Relaxed structures from a DFT study of P substituting for Si at the (110) twin boundary in MnP-type NiSi

They can include metastable forms and reference structures, such as a clean host or a free molecule. Learned potentials proposed many of the starting structures, and made any amorphous part.

A slab (Ni72PSi71), relaxed in r2SCAN with the first 24 atoms held:
144
Lattice="5.5689 6.1081 0 -5.5689 6.1081 0 0 0 37.12" pbc="T T F"
Si -1.821 2.359 17.306
Si -1.821 8.467 17.306
Ni 0.339 1.717 17.931
Ni -2.386 4.613 17.909
Ni 3.183 4.613 17.909
Ni 0.339 7.825 17.931
Si 1.032 3.9 18.268
Si 1.032 10.008 18.268
Si -3.737 6.305 18.835
Si 1.832 6.305 18.835
Ni -0.304 5.476 19.248
Ni -3.089 8.527 19.225
Ni 2.48 8.527 19.225
Ni -0.304 11.584 19.248
Si -0.96 3.261 19.644
Si -0.96 9.369 19.644
Si -1.754 6.962 20.218
Si 3.815 6.962 20.218
Ni -2.452 4.786 20.535
Ni 3.117 4.786 20.535
Ni 0.395 1.574 20.56
Ni 0.395 7.682 20.56
Si -4.607 5.432 21.175
Si 0.962 5.431 21.175
Si -1.678 5.714 6.49
Si 3.891 5.715 6.491
Ni 0.267 0.665 6.888
Ni -2.467 3.627 6.942
Ni 3.102 3.627 6.942
Ni 0.267 6.774 6.888
Si 0.971 2.783 7.088
Si 0.971 8.891 7.088
Si -3.855 5.218 7.542
Si 1.714 5.218 7.543
Ni -3.097 7.355 8.02
Ni 2.472 7.356 8.02
Ni -0.347 4.448 8.072
Ni -0.347 10.556 8.071
Si -0.967 6.739 8.691
Si 4.602 6.739 8.691
Si -1.86 2.968 8.978
Si -1.86 9.076 8.978
Ni 0.361 2.3 9.463
Ni -2.452 5.243 9.476
Ni 3.117 5.244 9.476
Ni 0.361 8.408 9.463
Si 0.935 4.535 9.973
Si 0.935 10.643 9.973
Si -3.681 6.993 10.336
Si 1.888 6.992 10.336
Ni 2.45 3.129 10.918
Ni -0.332 6.24 10.872
Ni 5.237 6.241 10.872
Ni 2.45 9.237 10.918
Si -0.926 2.394 11.378
Si -0.926 8.502 11.379
Si -1.857 4.843 11.763
Si 3.712 4.843 11.763
Ni 0.348 4.104 12.251
Ni -2.438 7.094 12.316
Ni 3.131 7.094 12.316
Ni 0.348 10.212 12.25
Si -4.627 6.369 12.77
Si 0.942 6.369 12.77
Si 1.856 2.696 13.176
Si 1.856 8.805 13.176
Ni -0.329 1.974 13.664
Ni -3.116 4.958 13.698
Ni 2.453 4.957 13.698
Ni -0.329 8.082 13.665
Si -0.923 4.232 14.151
Si -0.923 10.34 14.15
Si -1.835 6.657 14.596
Si 3.734 6.657 14.596
Ni -5.215 5.936 15.037
Ni 0.354 5.936 15.036
Ni -2.43 2.81 15.074
Ni -2.43 8.919 15.074
Si 0.942 2.056 15.608
Si 0.942 8.164 15.608
Si -3.677 4.532 15.966
Si 1.892 4.532 15.966
Ni -0.319 3.791 16.379
Ni -0.319 9.899 16.379
Ni -3.121 6.759 16.512
Ni 2.447 6.759 16.513
Si -0.886 6.076 16.999
Si 4.682 6.076 17
Si 1.893 3.037 21.462
Si 1.898 9.143 21.47
Ni -0.345 3.727 21.956
Ni -0.34 9.831 21.953
Ni -3.105 6.86 22.108
Ni 2.463 6.86 22.113
Si -0.892 1.496 22.508
Si -0.887 7.6 22.508
Si -1.843 5.13 22.869
Si 3.732 5.129 22.865
Ni -2.435 2.901 23.435
Ni -5.218 5.883 23.412
Ni 0.352 5.88 23.416
Ni -2.432 9.011 23.414
Si 0.956 3.621 23.855
Si 0.958 9.737 23.863
Si -3.714 7.319 24.339
Si 1.856 7.313 24.345
Ni -0.334 1.934 24.759
Ni -3.117 5.066 24.799
Ni 2.454 5.06 24.795
Ni -0.327 8.043 24.76
Si -0.94 5.807 25.326
Si 4.638 5.804 25.327
Si -1.854 3.348 25.692
Si -1.848 9.449 25.654
Ni 0.343 4.087 26.099
Ni 0.358 10.202 26.116
Ni -2.442 7.201 26.238
Ni 3.131 7.203 26.245
Si 0.913 1.827 26.712
Si 0.906 7.945 26.73
Si -3.714 5.494 27.118
Si 1.809 5.509 27.063
Ni 2.433 3.272 27.541
Ni -0.343 6.215 27.63
Ni 5.27 6.202 27.607
Ni 2.458 9.356 27.6
Si -0.941 3.984 28.019
Si -0.97 10.082 27.989
Si -1.849 7.664 28.522
Si 3.821 7.668 28.525
Ni 3.146 5.498 28.834
Ni 0.372 2.331 28.91
Ni 0.276 8.425 28.886
Ni -2.44 5.424 28.97
Si 1.059 6.272 29.515
Si -4.565 6.237 29.591
Si 1.86 3.882 29.828
Si 1.687 9.984 29.855
Ni -0.228 4.618 30.036
Ni 2.36 7.897 30.118
Ni -0.405 10.644 30.09
Ni -3.156 7.83 30.243
Si -1.587 3.101 30.64
P -1.745 9.268 30.982

A slab (Ni72PSi71), relaxed in r2SCAN with the first 24 atoms held:
144
Lattice="5.5689 6.1081 0 -5.5689 6.1081 0 0 0 37.12" pbc="T T F"
Si -1.821 2.359 17.306
Si -1.821 8.467 17.306
Ni 0.339 1.717 17.931
Ni -2.386 4.613 17.909
Ni 3.183 4.613 17.909
Ni 0.339 7.825 17.931
Si 1.032 3.9 18.268
Si 1.032 10.008 18.268
Si -3.737 6.305 18.835
Si 1.832 6.305 18.835
Ni -0.304 5.476 19.248
Ni -3.089 8.527 19.225
Ni 2.48 8.527 19.225
Ni -0.304 11.584 19.248
Si -0.96 3.261 19.644
Si -0.96 9.369 19.644
Si -1.754 6.962 20.218
Si 3.815 6.962 20.218
Ni -2.452 4.786 20.535
Ni 3.117 4.786 20.535
Ni 0.395 1.574 20.56
Ni 0.395 7.682 20.56
Si -4.607 5.432 21.175
Si 0.962 5.431 21.175
Si -1.683 5.695 6.496
Si 3.887 5.676 6.485
Ni 0.261 0.668 6.909
Ni -2.498 3.625 6.949
Ni 0.266 6.748 6.877
P 1.001 2.723 7.046
Ni 3.048 3.601 6.974
Si 0.947 8.874 7.075
Si -3.873 5.21 7.544
Si 1.718 5.236 7.586
Ni -0.325 4.397 8.03
Ni -3.108 7.361 8.028
Ni 2.459 7.365 8.03
Ni -0.371 10.542 8.066
Si -0.957 6.721 8.685
Si 4.573 6.721 8.696
Si -1.868 2.968 8.975
Si -1.851 9.065 8.999
Ni 0.365 2.289 9.403
Ni -2.454 5.242 9.464
Ni 3.104 5.236 9.497
Ni 0.357 8.401 9.467
Si 0.911 4.528 9.982
Si 0.928 10.639 9.968
Si -3.684 6.993 10.341
Si 1.881 6.992 10.347
Ni 2.445 3.128 10.917
Ni -0.338 6.248 10.881
Ni 5.237 6.242 10.868
Ni 2.453 9.241 10.914
Si -0.91 2.398 11.356
Si -0.926 8.504 11.389
Si -1.859 4.846 11.762
Si 3.71 4.843 11.772
Ni 0.346 4.111 12.257
Ni -2.441 7.097 12.321
Ni 3.137 7.1 12.312
Ni 0.349 10.215 12.252
Si -4.627 6.372 12.768
Si 0.946 6.375 12.775
Si 1.856 2.705 13.175
Si 1.859 8.808 13.175
Ni -0.328 1.978 13.657
Ni -3.116 4.959 13.697
Ni 2.454 4.965 13.707
Ni -0.327 8.084 13.669
Si -0.925 4.236 14.153
Si -0.923 10.343 14.152
Si -1.835 6.658 14.6
Si 3.737 6.663 14.596
Ni -5.215 5.939 15.035
Ni 0.354 5.939 15.041
Ni -2.429 2.814 15.074
Ni -2.431 8.92 15.073
Si 0.94 2.058 15.606
Si 0.944 8.166 15.61
Si -3.677 4.535 15.965
Si 1.891 4.532 15.969
Ni -0.32 3.793 16.381
Ni -0.319 9.9 16.379
Ni -3.123 6.761 16.514
Ni 2.448 6.76 16.512
Si -0.888 6.077 17.001
Si 4.683 6.077 16.999
Si 1.897 3.035 21.468
Si 1.897 9.143 21.468
Ni -0.343 3.724 21.956
Ni -0.343 9.833 21.956
Ni -3.106 6.861 22.112
Ni 2.463 6.861 22.111
Si -0.892 1.496 22.506
Si -0.892 7.604 22.506
Si -1.838 5.131 22.864
Si 3.731 5.131 22.864
Ni -2.436 2.903 23.431
Ni -5.216 5.884 23.407
Ni 0.353 5.884 23.407
Ni -2.436 9.011 23.431
Si 0.953 3.629 23.863
Si 0.953 9.738 23.863
Si -3.719 7.317 24.341
Si 1.85 7.317 24.341
Ni -0.333 1.938 24.758
Ni -3.114 5.064 24.791
Ni 2.455 5.064 24.791
Ni -0.333 8.046 24.758
Si -0.927 5.801 25.323
Si 4.642 5.801 25.323
Si -1.861 3.342 25.685
Si -1.86 9.45 25.685
Ni 0.349 4.079 26.116
Ni 0.35 10.187 26.116
Ni -2.436 7.202 26.23
Ni 3.133 7.202 26.231
Si 0.909 1.819 26.721
Si 0.908 7.928 26.721
Si -3.727 5.49 27.081
Si 1.841 5.49 27.081
Ni 2.439 3.242 27.599
Ni -0.317 6.194 27.61
Ni 5.253 6.194 27.611
Ni 2.439 9.349 27.599
Si -0.971 3.978 27.993
Si -0.972 10.087 27.993
Si -1.796 7.631 28.52
Si 3.774 7.631 28.52
Ni 0.311 2.352 28.91
Ni -2.43 5.448 28.912
Ni 3.138 5.449 28.91
Ni 0.31 8.46 28.91
Si -4.501 6.3 29.512
Si 1.066 6.299 29.511
Si 1.75 3.909 29.874
Si 1.748 10.017 29.875
Ni -0.297 4.688 30.008
Ni -0.299 10.799 30.006
Ni -3.199 7.909 30.16
Ni 2.369 7.909 30.159
Si -1.513 3.05 30.623
Si -1.511 9.159 30.622
